Relaxed structures from a DFT study of Ge on Ga's site in free-standing monolayer GaS

They can include metastable forms and reference structures, such as a clean host or a free molecule. Learned potentials proposed many of the starting structures, and made any amorphous part.

A slab (Ga71GeS72, charge +1), relaxed in HSE06:
144
Lattice="21.5908 0 0 -10.7954 18.6982 0 0 0 21" pbc="T T F"
S 0 2.1 8.225
S 3.615 2.087 8.181
S 7.204 2.079 8.217
S 10.795 2.078 8.221
S 14.386 2.079 8.216
S 17.977 2.087 8.18
S -1.802 5.204 8.202
S 1.803 5.203 8.203
S 5.402 5.2 8.217
S 8.998 5.195 8.222
S 12.593 5.195 8.221
S 16.189 5.2 8.217
S -3.599 8.313 8.222
S 0 8.313 8.218
S 3.6 8.313 8.221
S 7.197 8.31 8.221
S 10.796 8.308 8.221
S 14.394 8.31 8.221
S -5.396 11.424 8.221
S -1.799 11.427 8.222
S 1.799 11.427 8.222
S 5.396 11.424 8.221
S 8.994 11.419 8.216
S 12.598 11.42 8.217
S -7.19 14.535 8.202
S -3.596 14.542 8.218
S 0 14.542 8.222
S 3.596 14.542 8.218
S 7.191 14.535 8.202
S 10.796 14.525 8.18
S -8.977 17.649 8.225
S 8.978 17.649 8.223
S -5.388 17.658 8.202
S -1.796 17.659 8.221
S 1.797 17.659 8.221
S 5.388 17.658 8.201
Ga 0 0 9.122
Ga 3.638 0.025 9.252
Ga 7.207 0.003 9.282
Ga 10.796 0.003 9.289
Ga 14.384 0.003 9.281
Ga 17.954 0.024 9.251
Ga 1.84 3.138 9.252
Ga 5.414 3.126 9.274
Ga 9.003 3.121 9.288
Ga 12.588 3.121 9.288
Ga 16.177 3.126 9.274
Ga 19.751 3.139 9.252
Ga 0 6.24 9.274
Ga 3.606 6.24 9.282
Ga 7.204 6.236 9.288
Ga 10.796 6.233 9.29
Ga 14.387 6.236 9.288
Ga 17.986 6.24 9.282
Ga 5.4 9.348 9.289
Ga 8.997 9.341 9.288
Ga 12.595 9.341 9.288
Ga 16.191 9.348 9.29
Ga -1.8 9.352 9.288
Ga 1.8 9.352 9.288
Ga 10.795 12.446 9.274
Ga -3.596 12.464 9.288
Ga 0 12.466 9.289
Ga 3.597 12.464 9.287
Ga 7.195 12.456 9.281
Ga 14.397 12.456 9.281
Ga 8.998 15.536 9.251
Ga 12.594 15.535 9.252
Ga -5.391 15.578 9.274
Ga -1.796 15.581 9.287
Ga 1.797 15.581 9.287
Ga 5.392 15.579 9.273
Ge 0.001 0 11.645
Ga 3.64 0.039 11.706
Ga 7.201 0.004 11.746
Ga 14.39 0.004 11.745
Ga 17.951 0.039 11.705
Ga 1.854 3.133 11.706
Ga 5.416 3.127 11.74
Ga 16.175 3.126 11.739
Ga 19.738 3.133 11.706
Ga 0 6.233 11.735
Ga 3.604 6.234 11.746
Ga 17.987 6.234 11.746
Ga -1.799 9.349 11.749
Ga 1.8 9.35 11.749
Ga 10.795 12.445 11.739
Ga -3.598 12.465 11.749
Ga 3.599 12.465 11.749
Ga 7.199 12.46 11.745
Ga 14.392 12.46 11.746
Ga 9.009 15.527 11.705
Ga 12.583 15.527 11.706
Ga -5.397 15.582 11.735
Ga -1.798 15.582 11.749
Ga 1.799 15.582 11.749
Ga 5.398 15.582 11.734
Ga 10.796 0.003 11.752
Ga 9.003 3.12 11.75
Ga 12.589 3.12 11.75
Ga 7.204 6.236 11.751
Ga 10.796 6.233 11.753
Ga 14.388 6.236 11.75
Ga 5.401 9.348 11.752
Ga 8.997 9.342 11.75
Ga 12.595 9.342 11.75
Ga 16.191 9.347 11.752
Ga 0 12.466 11.752
S 0 2.015 12.715
S -9.05 17.69 12.715
S 9.05 17.691 12.715
S 3.604 2.081 12.811
S 7.197 2.078 12.812
S 10.796 2.078 12.82
S 14.394 2.078 12.812
S 17.987 2.081 12.81
S -1.791 5.173 12.804
S 1.791 5.173 12.804
S 5.398 5.193 12.812
S 8.996 5.194 12.819
S 12.595 5.194 12.819
S 16.193 5.193 12.812
S -3.597 8.305 12.815
S 0 8.299 12.811
S 3.597 8.305 12.815
S 7.198 8.31 12.82
S 10.796 8.31 12.819
S 14.394 8.31 12.82
S -5.402 11.431 12.815
S -1.8 11.426 12.817
S 1.801 11.426 12.817
S 5.402 11.431 12.815
S 8.997 11.427 12.812
S 12.594 11.427 12.812
S -3.608 14.549 12.811
S 0 14.545 12.817
S 3.608 14.549 12.81
S 10.796 14.537 12.81
S -7.211 14.561 12.804
S 7.212 14.561 12.803
S -5.42 17.663 12.804
S -1.805 17.661 12.815
S 1.806 17.661 12.815
S 5.42 17.663 12.803

A slab (Ga71GeS72, net moment 1 μB), relaxed in HSE06:
144
Lattice="21.5908 0 0 -10.7954 18.6982 0 0 0 21" pbc="T T F"
S 0 2.182 8.049
S 3.615 2.064 8.225
S 7.205 2.073 8.235
S 10.796 2.074 8.239
S 14.386 2.073 8.235
S 17.976 2.064 8.225
S -1.813 5.211 8.215
S 1.813 5.211 8.215
S 5.407 5.198 8.235
S 9 5.198 8.246
S 12.591 5.198 8.246
S 16.184 5.198 8.235
S -3.606 8.314 8.249
S 0 8.314 8.234
S 3.607 8.314 8.249
S -1.796 17.648 8.24
S 1.796 17.648 8.24
S 7.204 8.319 8.26
S 10.796 8.32 8.265
S 14.388 8.319 8.26
S -5.406 11.431 8.268
S -1.802 11.423 8.254
S 1.803 11.423 8.254
S 5.406 11.431 8.268
S 9.003 11.44 8.284
S 12.589 11.44 8.284
S -3.603 14.536 8.261
S 0 14.533 8.253
S 3.603 14.536 8.261
S -7.212 14.554 8.298
S 7.213 14.554 8.298
S 10.796 14.561 8.318
S -5.391 17.649 8.255
S 5.391 17.649 8.255
S -8.991 17.659 8.269
S 8.992 17.659 8.269
Ga 0 0.136 9.189
Ga -1.786 3.112 9.231
Ga 1.787 3.112 9.231
Ga 3.61 0 9.32
Ga 17.981 0 9.32
Ga 5.407 3.117 9.294
Ga 8.999 3.116 9.305
Ga 12.592 3.116 9.305
Ga 16.185 3.117 9.294
Ga 0 6.23 9.281
Ga 3.605 6.232 9.302
Ga 7.201 6.234 9.313
Ga 10.796 6.236 9.318
Ga 14.39 6.234 9.313
Ga 17.986 6.232 9.302
Ga -5.4 9.35 9.325
Ga -1.799 9.342 9.311
Ga 1.799 9.342 9.311
Ga 5.4 9.35 9.325
Ga 8.998 9.356 9.336
Ga 12.593 9.356 9.336
Ga -7.198 12.47 9.347
Ga -3.599 12.46 9.327
Ga 0 12.457 9.318
Ga 3.599 12.46 9.327
Ga 7.199 12.47 9.347
Ga -5.394 15.58 9.336
Ga -1.798 15.575 9.316
Ga 1.798 15.575 9.316
Ga 5.394 15.58 9.336
Ga -3.588 18.694 9.307
Ga 0 18.693 9.305
Ga 3.589 18.694 9.307
Ga 10.796 12.475 9.364
Ga -9.004 15.606 9.384
Ga 9.005 15.606 9.384
Ga 1.79 3.04 11.695
Ga 19.801 3.04 11.695
Ga 0 6.196 11.74
Ge 10.795 18.477 11.74
Ga 5.41 3.115 11.755
Ga 9 3.115 11.766
Ga 12.591 3.115 11.766
Ga 16.181 3.115 11.754
Ga 3.591 6.198 11.763
Ga 7.198 6.23 11.775
Ga 10.796 6.233 11.78
Ga 14.393 6.23 11.774
Ga 18 6.198 11.763
Ga -1.794 9.323 11.773
Ga 1.794 9.323 11.773
Ga 5.39 9.33 11.787
Ga 16.202 9.33 11.787
Ga 8.996 9.351 11.798
Ga 12.595 9.351 11.798
Ga -3.591 12.449 11.788
Ga 0 12.447 11.78
Ga 3.592 12.449 11.788
Ga -7.187 12.454 11.808
Ga 7.187 12.454 11.808
Ga 10.796 12.477 11.825
Ga -8.969 15.592 11.85
Ga -5.379 15.574 11.797
Ga -1.793 15.572 11.778
Ga 1.794 15.572 11.778
Ga 5.379 15.574 11.797
Ga 8.97 15.593 11.85
Ga -7.149 18.689 11.782
Ga -3.573 18.693 11.767
Ga 0 18.693 11.766
Ga 3.574 18.693 11.767
Ga 7.149 18.689 11.782
S 0 1.912 12.744
S 3.603 2.081 12.808
S 7.202 2.075 12.829
S 10.796 2.073 12.832
S 14.389 2.075 12.829
S 17.988 2.081 12.808
S -1.781 5.118 12.79
S 1.782 5.118 12.79
S 5.399 5.182 12.833
S 8.996 5.189 12.839
S 12.595 5.189 12.839
S 16.192 5.182 12.833
S -3.586 8.274 12.838
S 0 8.266 12.828
S 3.587 8.274 12.838
S -1.793 11.4 12.845
S 1.793 11.4 12.845
S 0 14.527 12.844
S -1.786 17.653 12.841
S 1.786 17.653 12.841
S 7.194 8.301 12.851
S 10.796 8.305 12.857
S 14.397 8.301 12.851
S -5.384 11.405 12.86
S 5.384 11.405 12.86
S 8.993 11.425 12.875
S 12.599 11.425 12.875
S -7.168 14.527 12.879
S -3.582 14.528 12.854
S 3.582 14.528 12.854
S 7.168 14.527 12.879
S 10.796 14.563 12.893
S -5.353 17.657 12.851
S 5.353 17.657 12.851
S -8.869 17.655 12.95
S 8.869 17.655 12.951

A slab (Ga71GeS72, net moment 1 μB), relaxed in HSE06:
144
Lattice="21.5908 0 0 -10.7954 18.6982 0 0 0 21" pbc="T T F"
S -0.004 2.152 8.04
S -8.927 17.611 8.006
S 3.61 2.086 8.081
S 7.213 2.079 8.112
S 10.81 2.076 8.138
S -1.805 5.201 8.136
S 1.81 5.226 8.099
S 5.407 5.205 8.112
S 9.007 5.197 8.13
S 12.603 5.191 8.146
S -3.601 8.31 8.143
S 0 8.321 8.131
S 3.606 8.328 8.125
S 7.203 8.319 8.134
S 10.799 8.312 8.142
S 14.396 8.307 8.148
S -5.398 11.422 8.141
S -1.798 11.428 8.138
S 1.804 11.436 8.142
S 5.405 11.442 8.145
S 12.591 11.427 8.147
S -7.192 14.529 8.126
S -3.59 14.538 8.127
S 0.01 14.545 8.142
S -5.366 17.654 8.098
S -1.781 17.658 8.129
S 17.994 2.049 8.187
S 14.406 2.072 8.159
S 16.198 5.183 8.155
S 8.997 11.432 8.15
S 10.77 14.548 8.172
S 3.614 14.552 8.164
S 7.219 14.569 8.202
S 1.82 17.659 8.151
S 5.44 17.665 8.21
S 9.053 17.686 8.227
Ga 0.163 0.079 9.082
Ga 1.808 3.135 9.134
Ga -7.186 18.693 9.124
Ga 7.211 0.001 9.181
Ga 10.808 -0.002 9.204
Ga 14.407 -0.001 9.233
Ga -1.795 3.122 9.192
Ga 5.408 3.121 9.164
Ga 9.005 3.118 9.192
Ga 12.603 3.114 9.213
Ga 16.198 3.11 9.233
Ga -3.599 6.235 9.212
Ga 0.007 6.24 9.186
Ga 3.608 6.247 9.18
Ga 7.204 6.237 9.19
Ga 10.802 6.233 9.205
Ga 14.398 6.229 9.215
Ga -5.397 9.349 9.211
Ga 12.596 9.348 9.211
Ga -1.799 9.352 9.204
Ga 1.803 9.355 9.198
Ga 5.404 9.359 9.2
Ga 8.999 9.352 9.208
Ga -7.196 12.46 9.206
Ga -3.598 12.466 9.202
Ga 0.002 12.467 9.206
Ga 3.603 12.47 9.217
Ga 7.202 12.471 9.226
Ga 10.794 12.463 9.222
Ga -8.99 15.582 9.169
Ga -5.391 15.583 9.18
Ga -1.794 15.582 9.198
Ga 1.806 15.583 9.219
Ga 5.405 15.584 9.257
Ga 9.013 15.609 9.297
Ga 7.242 18.692 9.309
Ga 3.576 0.018 11.581
Ga 7.185 0.003 11.643
Ga 1.819 3.121 11.59
Ga 5.406 3.12 11.625
Ga 0.008 6.23 11.647
Ga 3.601 6.234 11.642
Ga -5.407 15.593 11.64
Ga 12.565 15.585 11.632
Ge 10.693 18.692 11.622
Ga 8.998 3.117 11.654
Ga 12.597 3.114 11.675
Ga 16.197 3.106 11.693
Ga 19.784 3.11 11.655
Ga -3.598 6.23 11.674
Ga 7.2 6.232 11.652
Ga 10.798 6.231 11.666
Ga 14.398 6.23 11.676
Ga -1.802 9.348 11.665
Ga 1.797 9.344 11.66
Ga 5.393 9.341 11.661
Ga 8.997 9.346 11.67
Ga 12.596 9.348 11.673
Ga -5.399 9.351 11.673
Ga 7.181 12.443 11.684
Ga -3.606 12.469 11.663
Ga -0.008 12.463 11.668
Ga 3.589 12.456 11.679
Ga 10.789 12.461 11.682
Ga 14.384 12.472 11.668
Ga -1.811 15.583 11.66
Ga 1.786 15.578 11.681
Ga 5.378 15.567 11.718
Ga -0.012 18.696 11.666
Ga 3.577 18.692 11.692
Ga 8.95 15.589 11.771
Ga 7.199 18.644 11.783
S 0.038 2.069 12.682
S 3.597 2.077 12.67
S 7.19 2.08 12.707
S 10.789 2.077 12.729
S -1.784 5.184 12.721
S 1.807 5.184 12.699
S 5.397 5.188 12.704
S 8.995 5.191 12.723
S 12.594 5.194 12.738
S 16.198 5.193 12.746
S -3.597 8.31 12.736
S -0.001 8.302 12.722
S 3.595 8.3 12.722
S 7.194 8.303 12.726
S 10.796 8.306 12.735
S 14.395 8.31 12.739
S -5.405 11.436 12.733
S -1.809 11.426 12.731
S 1.786 11.416 12.734
S 5.382 11.403 12.744
S 8.993 11.416 12.746
S 12.595 11.426 12.741
S -0.02 14.54 12.734
S 10.805 14.54 12.747
S -7.217 14.571 12.707
S -3.617 14.552 12.72
S -9.048 17.709 12.656
S -5.43 17.675 12.689
S -1.821 17.662 12.722
S 1.771 17.656 12.747
S 14.389 2.076 12.754
S 18.007 2.079 12.76
S 3.569 14.526 12.759
S 7.16 14.491 12.78
S 5.342 17.646 12.784
S 8.837 17.546 12.994

A slab (Ga71GeS72, charge -1), relaxed in HSE06:
144
Lattice="21.5908 0 0 -10.7954 18.6982 0 0 0 21" pbc="T T F"
S -0.004 2.193 7.757
S -8.898 17.599 7.759
S 3.617 2.088 7.87
S 7.226 2.083 7.91
S 1.818 5.248 7.891
S 5.416 5.216 7.91
S 9.016 5.206 7.945
S -0.001 8.328 7.942
S 3.613 8.343 7.936
S -3.583 14.533 7.942
S -5.341 17.648 7.891
S -1.763 17.655 7.935
S 10.823 2.078 7.96
S 14.419 2.07 8.001
S -1.811 5.202 7.955
S 12.609 5.193 7.978
S 16.201 5.171 7.996
S -3.604 8.308 7.97
S 7.211 8.335 7.96
S 10.802 8.324 7.978
S 14.393 8.311 7.985
S -5.403 11.423 7.97
S -1.796 11.428 7.959
S 1.813 11.444 7.971
S 12.578 11.446 7.997
S 5.414 11.463 7.985
S 9.002 11.454 8.003
S -7.196 14.529 7.956
S 0.022 14.546 7.97
S 3.633 14.563 8.022
S 1.838 17.656 7.984
S 18 2.004 8.096
S 7.251 14.608 8.145
S 10.736 14.588 8.098
S 5.481 17.673 8.145
S 9.104 17.722 8.145
Ga 1.784 3.133 8.901
Ga -7.189 18.676 8.901
Ga 7.221 0.001 8.979
Ga 0.298 0.173 8.963
Ga -1.755 3.104 9.006
Ga 5.406 3.121 8.952
Ga 9.01 3.12 9
Ga 12.617 3.111 9.045
Ga -3.593 6.229 9.043
Ga 0.008 6.237 8.99
Ga 7.207 6.243 9
Ga 10.807 6.24 9.031
Ga 14.406 6.227 9.05
Ga 3.611 6.253 8.98
Ga -1.798 9.349 9.022
Ga -5.395 9.351 9.042
Ga 1.805 9.356 9.013
Ga 5.406 9.373 9.023
Ga 9.003 9.371 9.046
Ga -7.198 12.472 9.044
Ga -3.597 12.466 9.022
Ga 0.004 12.468 9.03
Ga -8.984 15.626 9.008
Ga -5.389 15.587 8.99
Ga -1.79 15.583 9.012
Ga 0.025 18.693 9.022
Ga 14.417 0.002 9.093
Ga 16.211 3.098 9.096
Ga 12.596 9.364 9.05
Ga 3.61 12.479 9.061
Ga 7.21 12.485 9.095
Ga 10.788 12.492 9.097
Ga 1.817 15.585 9.06
Ga 5.409 15.589 9.172
Ga 9.024 15.703 9.293
Ga 7.314 18.663 9.292
Ga 3.566 0 11.359
Ga 7.186 0.001 11.439
Ga 1.78 3.083 11.359
Ga 5.397 3.116 11.41
Ga 3.593 6.221 11.44
Ge 10.643 18.601 11.428
Ga 8.994 3.118 11.461
Ga 12.602 3.114 11.507
Ga 19.812 3.075 11.475
Ga -3.591 6.216 11.503
Ga 0.01 6.216 11.451
Ga 7.197 6.231 11.461
Ga 10.8 6.236 11.491
Ga 14.404 6.228 11.511
Ga -5.396 9.35 11.503
Ga -1.802 9.34 11.483
Ga 1.791 9.333 11.474
Ga 5.381 9.333 11.483
Ga 8.997 9.358 11.508
Ga 12.595 9.362 11.512
Ga 7.162 12.428 11.545
Ga -7.206 12.48 11.504
Ga -3.607 12.467 11.483
Ga -0.015 12.457 11.49
Ga 3.58 12.45 11.524
Ga -9.018 15.619 11.477
Ga -5.406 15.599 11.452
Ga -1.816 15.583 11.474
Ga 1.777 15.574 11.523
Ga -0.022 18.692 11.482
Ga 3.548 18.688 11.544
Ga 16.206 3.089 11.553
Ga 10.778 12.493 11.555
Ga 5.36 15.56 11.629
Ga 8.906 15.698 11.796
Ga 7.25 18.564 11.795
S 3.591 2.073 12.432
S 0.05 2.038 12.476
S 7.184 2.082 12.501
S 10.779 2.078 12.543
S -1.774 5.173 12.531
S 1.809 5.167 12.484
S 5.395 5.181 12.502
S 8.991 5.191 12.535
S -0.004 8.29 12.534
S 3.585 8.281 12.533
S 7.189 8.296 12.543
S -3.616 14.549 12.534
S -7.2 14.574 12.532
S -8.995 17.721 12.479
S -5.412 17.681 12.485
S -1.83 17.663 12.533
S 14.375 2.081 12.605
S 18.021 2.094 12.614
S 12.591 5.197 12.566
S 16.2 5.196 12.585
S -3.594 8.304 12.56
S 10.797 8.306 12.566
S 14.397 8.312 12.569
S -5.4 11.433 12.56
S -1.814 11.418 12.55
S 1.77 11.399 12.558
S 5.356 11.371 12.589
S 8.99 11.41 12.606
S 12.6 11.432 12.585
S -0.038 14.531 12.558
S 3.527 14.502 12.626
S 10.824 14.563 12.615
S 1.73 17.652 12.588
S 7.112 14.427 12.667
S 5.253 17.645 12.665
S 8.536 17.397 13.243

A slab (Ga71GeS72, charge +1), relaxed in rev-vdW-DF2:
144
Lattice="21.6599 0 0 -10.83 18.7581 0 0 0 21" pbc="T T F"
S 0 2.108 8.202
S 3.624 2.092 8.159
S 7.226 2.085 8.19
S 10.829 2.084 8.191
S 14.433 2.085 8.188
S 18.036 2.092 8.16
S -1.808 5.218 8.177
S 1.808 5.217 8.179
S 5.419 5.215 8.189
S 9.026 5.211 8.19
S 12.633 5.211 8.19
S 16.241 5.216 8.188
S -3.611 8.339 8.192
S 0 8.338 8.189
S 3.611 8.338 8.191
S 7.22 8.336 8.19
S 10.83 8.335 8.19
S 14.44 8.337 8.19
S -5.414 11.462 8.193
S -1.805 11.463 8.191
S 1.805 11.463 8.191
S 5.414 11.461 8.191
S 9.023 11.458 8.189
S 12.638 11.458 8.19
S -7.215 14.584 8.179
S -3.609 14.589 8.192
S 0 14.589 8.191
S 3.609 14.589 8.189
S 7.215 14.584 8.178
S 10.83 14.573 8.16
S -9.004 17.703 8.205
S -5.407 17.715 8.18
S -1.803 17.716 8.193
S 1.802 17.716 8.192
S 5.406 17.715 8.177
S 9.004 17.703 8.202
Ga -0.001 0.001 9.121
Ga 3.649 0.025 9.26
Ga 7.23 0.002 9.282
Ga 10.829 0.003 9.286
Ga 14.43 0.003 9.28
Ga 18.01 0.024 9.257
Ga 1.847 3.147 9.259
Ga 5.431 3.135 9.275
Ga 9.031 3.131 9.285
Ga 12.628 3.131 9.284
Ga 16.227 3.137 9.274
Ga 19.814 3.149 9.259
Ga -0.001 6.259 9.275
Ga 3.618 6.26 9.28
Ga 7.227 6.256 9.284
Ga 10.83 6.253 9.285
Ga 14.433 6.256 9.283
Ga 18.042 6.26 9.28
Ga -1.805 9.382 9.284
Ga 1.806 9.381 9.283
Ga 5.418 9.377 9.285
Ga 9.026 9.371 9.284
Ga 12.635 9.371 9.284
Ga 16.242 9.378 9.286
Ga -3.608 12.503 9.285
Ga 0 12.505 9.285
Ga 3.609 12.503 9.283
Ga 7.217 12.495 9.28
Ga 10.83 12.486 9.275
Ga 14.443 12.496 9.282
Ga -5.411 15.629 9.277
Ga -1.802 15.631 9.285
Ga 1.802 15.631 9.284
Ga 5.409 15.629 9.275
Ga 9.027 15.585 9.259
Ga 12.633 15.584 9.261
Ge 0 -0.001 11.658
Ga 3.654 0.038 11.713
Ga 7.225 0.004 11.745
Ga 10.83 0.003 11.747
Ga 14.435 0.004 11.743
Ga 18.007 0.035 11.71
Ga 1.858 3.142 11.712
Ga 5.433 3.137 11.739
Ga 9.031 3.13 11.746
Ga 12.628 3.13 11.745
Ga 16.226 3.137 11.737
Ga 19.804 3.144 11.713
Ga 0 6.254 11.734
Ga 3.617 6.255 11.743
Ga 7.227 6.256 11.745
Ga 10.83 6.253 11.746
Ga 14.433 6.256 11.744
Ga 18.044 6.254 11.743
Ga -1.805 9.38 11.744
Ga 1.806 9.379 11.744
Ga 5.418 9.377 11.746
Ga 9.025 9.371 11.745
Ga 12.635 9.371 11.745
Ga 16.242 9.377 11.747
Ga -3.609 12.504 11.745
Ga 0 12.505 11.745
Ga 3.61 12.504 11.744
Ga 7.221 12.498 11.743
Ga 10.83 12.484 11.739
Ga 14.439 12.499 11.744
Ga -5.414 15.631 11.736
Ga -1.804 15.632 11.745
Ga 1.804 15.631 11.744
Ga 5.413 15.631 11.734
Ga 9.036 15.576 11.712
Ga 12.625 15.575 11.713
S 0.001 2.032 12.757
S 3.617 2.088 12.841
S 7.221 2.085 12.836
S 10.83 2.085 12.841
S 14.439 2.085 12.835
S 18.043 2.087 12.836
S -1.798 5.194 12.832
S 1.798 5.193 12.829
S 5.417 5.211 12.836
S 9.026 5.211 12.84
S 12.635 5.211 12.839
S 16.243 5.211 12.835
S -3.608 8.333 12.837
S 0 8.328 12.834
S 3.608 8.333 12.837
S 7.221 8.336 12.84
S 10.83 8.336 12.839
S 14.439 8.336 12.841
S -5.417 11.466 12.838
S -1.806 11.462 12.838
S 1.806 11.462 12.837
S 5.418 11.466 12.837
S 9.025 11.461 12.836
S 12.635 11.462 12.835
S -7.231 14.604 12.834
S -3.618 14.594 12.834
S 0 14.59 12.838
S 3.618 14.593 12.833
S 7.23 14.604 12.831
S 10.83 14.581 12.839
S -9.069 17.741 12.756
S -5.433 17.718 12.833
S -1.809 17.716 12.839
S 1.81 17.716 12.837
S 5.433 17.718 12.832
S 9.069 17.741 12.755

A slab (Ga71GeS72, net moment 1 μB), relaxed in rev-vdW-DF2:
144
Lattice="21.6599 0 0 -10.83 18.7581 0 0 0 21" pbc="T T F"
S -0.008 2.172 7.997
S -8.954 17.666 7.999
S 3.619 2.089 8.074
S 7.234 2.086 8.098
S 10.841 2.084 8.122
S 14.447 2.082 8.138
S -1.814 5.223 8.118
S 1.816 5.241 8.088
S 5.424 5.221 8.098
S 9.034 5.216 8.115
S 12.64 5.211 8.13
S 16.246 5.205 8.136
S -3.613 8.339 8.127
S 0 8.348 8.114
S 7.226 8.347 8.122
S 10.833 8.341 8.13
S 14.44 8.337 8.134
S 3.618 8.354 8.112
S -5.414 11.46 8.128
S -1.803 11.465 8.124
S 1.811 11.472 8.127
S 5.423 11.478 8.133
S 9.027 11.471 8.139
S 12.631 11.467 8.136
S -7.214 14.576 8.118
S -3.601 14.584 8.114
S 0.01 14.591 8.127
S 3.624 14.598 8.147
S -5.383 17.71 8.089
S -1.786 17.714 8.112
S 1.822 17.715 8.133
S 18.047 2.063 8.164
S 7.24 14.614 8.185
S 10.81 14.598 8.164
S 5.446 17.721 8.185
S 9.062 17.738 8.193
Ga 0.141 0.083 9.094
Ga 1.802 3.139 9.141
Ga -7.21 18.749 9.142
Ga 7.236 0.002 9.193
Ga 10.841 0 9.214
Ga 14.447 0.003 9.239
Ga -1.794 3.132 9.189
Ga 5.423 3.131 9.177
Ga 9.031 3.129 9.203
Ga 12.64 3.127 9.222
Ga 16.244 3.126 9.238
Ga -3.613 6.258 9.221
Ga 0.004 6.26 9.195
Ga 3.62 6.266 9.193
Ga 7.226 6.257 9.203
Ga 10.834 6.255 9.217
Ga 14.442 6.252 9.225
Ga -5.414 9.38 9.224
Ga -1.805 9.381 9.214
Ga 1.809 9.384 9.209
Ga 5.42 9.388 9.214
Ga 9.028 9.383 9.223
Ga 12.635 9.381 9.225
Ga -7.217 12.5 9.222
Ga -3.608 12.505 9.215
Ga 0.003 12.507 9.218
Ga 3.615 12.51 9.228
Ga 7.226 12.511 9.24
Ga 10.829 12.505 9.238
Ga -9.015 15.638 9.191
Ga -5.406 15.632 9.195
Ga -1.799 15.633 9.209
Ga 1.811 15.634 9.228
Ga 5.419 15.634 9.264
Ga 9.039 15.663 9.298
Ga 7.253 18.755 9.297
Ga 3.604 0.01 11.6
Ga 1.81 3.115 11.6
Ga 5.422 3.13 11.636
Ga 7.218 0.002 11.652
Ga 10.82 -0.001 11.673
Ga 14.415 -0.002 11.697
Ga 9.025 3.128 11.662
Ga 12.634 3.127 11.683
Ga 16.24 3.123 11.696
Ga 19.851 3.117 11.654
Ga 0.005 6.247 11.654
Ga 3.611 6.249 11.652
Ga 18.049 6.249 11.681
Ga 7.222 6.252 11.662
Ga 10.831 6.253 11.677
Ga 14.441 6.252 11.685
Ga -5.415 9.379 11.684
Ga -1.806 9.375 11.674
Ga 1.803 9.372 11.669
Ga 5.409 9.371 11.674
Ga 9.025 9.378 11.683
Ga 12.635 9.38 11.685
Ga -3.613 12.506 11.674
Ga -0.006 12.502 11.677
Ga 3.602 12.497 11.689
Ga 7.206 12.485 11.697
Ga 10.825 12.503 11.697
Ga 14.436 12.506 11.681
Ga -5.417 15.639 11.654
Ga -1.812 15.633 11.669
Ga 1.794 15.629 11.689
Ga 5.396 15.621 11.722
Ga 12.626 15.633 11.655
Ge 10.736 18.701 11.694
Ga 8.984 15.634 11.768
Ga 7.201 18.721 11.767
S 0.023 2.077 12.741
S 3.607 2.083 12.705
S 7.214 2.087 12.743
S 1.808 5.19 12.728
S 5.414 5.204 12.743
S -9.017 17.739 12.742
S -5.43 17.728 12.729
S 10.822 2.085 12.763
S 14.432 2.086 12.786
S 18.058 2.092 12.783
S -1.793 5.196 12.751
S 9.022 5.209 12.759
S 12.632 5.212 12.773
S 16.246 5.212 12.78
S -3.607 8.334 12.772
S -0.001 8.325 12.758
S 3.605 8.324 12.759
S 7.217 8.33 12.763
S 10.83 8.334 12.773
S 14.44 8.337 12.776
S 5.4 11.442 12.781
S -5.416 11.467 12.772
S -1.811 11.46 12.767
S 1.794 11.452 12.77
S 9.023 11.455 12.786
S 12.636 11.463 12.78
S 7.187 14.548 12.813
S -7.226 14.607 12.751
S -3.62 14.595 12.758
S -0.015 14.586 12.769
S 3.585 14.575 12.794
S 10.841 14.593 12.784
S -1.819 17.718 12.759
S 1.779 17.714 12.781
S 5.362 17.709 12.813
S 8.86 17.622 13.003
